Relaxed surfaces of Co3Ge4 (C2/m)

Miller indices refer to the conventional cell with roughly a = 11.4 Å, b = 3.7 Å, c = 4.8 Å, beta = 101.3°. A slab's termination, or an adsorbate's site, needn't be the most stable one. Unless it was free, the lattice is the bulk crystal's, which may come from another functional.

A (20-1) slab (12 Co and 16 Ge atoms), relaxed in r2SCAN:
28
Lattice="3.7097 0 0 -1.8549 6.479 0 0 0 30.2367" pbc="T T F"
Ge 0 4.487 7.325
Ge 1.855 1.481 8.344
Co 1.855 3.977 8.671
Co 0 0.036 8.916
Co 0 2.64 9.36
Ge 0 5.287 9.822
Ge 1.855 2.978 10.981
Ge 0 0.97 11.056
Ge 0 5.169 12.313
Co 1.855 1.313 12.74
Co 1.855 3.9 13.089
Co 0 0.016 13.386
Ge 0 2.628 13.861
Ge 1.855 0.399 15.039
Ge 1.855 4.841 15.198
Ge 0 2.612 16.375
Co 0 5.224 16.85
Co 1.855 1.34 17.147
Co 1.855 3.926 17.496
Ge 0 0.071 17.923
Ge 0 4.269 19.181
Ge 1.855 2.262 19.255
Ge 1.855 6.432 20.415
Co 0 2.6 20.876
Co 0 5.204 21.321
Co 1.855 1.263 21.566
Ge 1.855 3.759 21.893
Ge 0 0.753 22.912

A (001) slab (18 Co and 24 Ge atoms), relaxed in r2SCAN:
42
Lattice="3.7097 0 0 0 11.308 0 0 0 26.6723" pbc="T T F"
Co 0 3.253 7.194
Co 1.855 8.907 7.194
Ge 1.855 1.82 7.388
Ge 0 7.474 7.388
Ge 1.855 4.699 7.811
Ge 0 10.353 7.811
Co 0 1.214 8.591
Co 1.855 6.868 8.591
Ge 0 3.446 9.505
Ge 1.855 9.1 9.505
Ge 1.855 0.848 10.112
Ge 0 6.502 10.112
Co 1.855 4.87 10.272
Co 0 10.523 10.272
Co 0 4.37 11.745
Co 1.855 10.024 11.745
Ge 1.855 2.681 11.86
Ge 0 8.335 11.86
Ge 0 0.179 12.527
Ge 1.855 5.833 12.527
Co 0 2.357 13.336
Co 1.855 8.011 13.336
Ge 0 4.535 14.146
Ge 1.855 10.189 14.146
Ge 1.855 2.033 14.812
Ge 0 7.687 14.812
Co 0 0.343 14.927
Co 1.855 5.997 14.927
Co 0 5.498 16.4
Co 1.855 11.152 16.4
Ge 1.855 3.865 16.56
Ge 0 9.519 16.56
Ge 0 1.268 17.168
Ge 1.855 6.922 17.168
Co 0 3.499 18.081
Co 1.855 9.153 18.081
Ge 1.855 0.014 18.861
Ge 0 5.668 18.861
Ge 1.855 2.894 19.284
Ge 0 8.548 19.284
Co 0 1.461 19.478
Co 1.855 7.115 19.478

A (100) slab (12 Co and 16 Ge atoms), relaxed in r2SCAN with the first 14 atoms held:
28
Lattice="3.7097 0 0 0 9.6613 0 0 0 23.723" pbc="T T F"
Ge 1.855 0.735 9.921
Ge 1.855 5.566 9.921
Co 0 2.072 10.575
Co 0 6.903 10.575
Ge 1.855 3.409 11.23
Ge 1.855 8.24 11.23
Ge 0 0.784 12.493
Ge 0 5.614 12.493
Co 0 3.168 12.946
Co 0 7.999 12.946
Co 1.855 4.427 13.687
Co 1.855 9.258 13.687
Ge 1.855 1.981 14.141
Ge 1.855 6.812 14.141
Ge 1.855 2.084 7.061
Ge 1.855 6.915 7.061
Co 1.855 4.496 7.513
Co 1.855 9.327 7.513
Co 0 0.94 8.295
Co 0 5.77 8.295
Ge 0 3.341 8.583
Ge 0 8.172 8.583
Ge 0 4.187 15.373
Ge 0 9.017 15.373
Co 1.855 0.754 16.014
Co 1.855 5.584 16.014
Ge 0 1.942 16.55
Ge 0 6.772 16.55

A (10-1) slab (30 Co and 40 Ge atoms), relaxed in r2SCAN:
70
Lattice="3.7097 0 0 0 22.3209 0 0 0 25.8978" pbc="T T F"
Ge 1.855 0.968 7.28
Ge 1.855 12.129 7.28
Ge 1.855 8.514 7.462
Ge 1.855 19.675 7.462
Co 0 2.291 7.706
Co 0 13.452 7.706
Co 0 11.038 8.164
Co 0 22.198 8.164
Ge 1.855 3.52 8.828
Ge 1.855 14.68 8.828
Co 0 8.68 8.86
Co 0 19.841 8.86
Ge 0 6.273 9.523
Ge 1.855 10.221 9.471
Ge 0 17.433 9.523
Ge 1.855 21.382 9.471
Ge 0 1.716 9.899
Ge 0 12.876 9.899
Co 1.855 7.702 10.045
Co 1.855 18.862 10.045
Co 1.855 5.171 10.478
Co 1.855 16.331 10.478
Co 1.855 2.686 11.193
Co 1.855 13.847 11.193
Ge 0 8.606 11.369
Ge 0 19.766 11.369
Ge 0 4.262 11.74
Ge 0 15.423 11.74
Ge 1.855 0.029 11.771
Ge 1.855 11.189 11.771
Ge 1.855 6.755 12.234
Ge 1.855 17.916 12.234
Co 0 1.61 12.271
Co 0 12.771 12.271
Co 0 10.264 12.949
Co 0 21.424 12.949
Co 0 7.756 13.626
Co 0 18.917 13.626
Ge 1.855 2.611 13.664
Ge 1.855 13.772 13.664
Ge 1.855 9.338 14.127
Ge 1.855 20.498 14.127
Ge 0 5.104 14.158
Ge 0 16.265 14.158
Ge 0 0.761 14.528
Ge 0 11.921 14.528
Co 1.855 6.68 14.705
Co 1.855 17.841 14.705
Co 1.855 4.196 15.42
Co 1.855 15.356 15.42
Co 1.855 1.665 15.853
Co 1.855 12.825 15.853
Ge 0 7.651 15.999
Ge 0 18.811 15.999
Ge 0 3.094 16.374
Ge 1.855 10.306 16.427
Ge 0 14.254 16.374
Ge 1.855 21.466 16.427
Co 0 0.686 17.038
Co 0 11.847 17.038
Ge 1.855 5.847 17.07
Ge 1.855 17.008 17.07
Co 0 9.489 17.734
Co 0 20.65 17.734
Co 0 7.075 18.192
Co 0 18.236 18.192
Ge 1.855 0.852 18.435
Ge 1.855 12.013 18.435
Ge 1.855 8.398 18.618
Ge 1.855 19.559 18.618
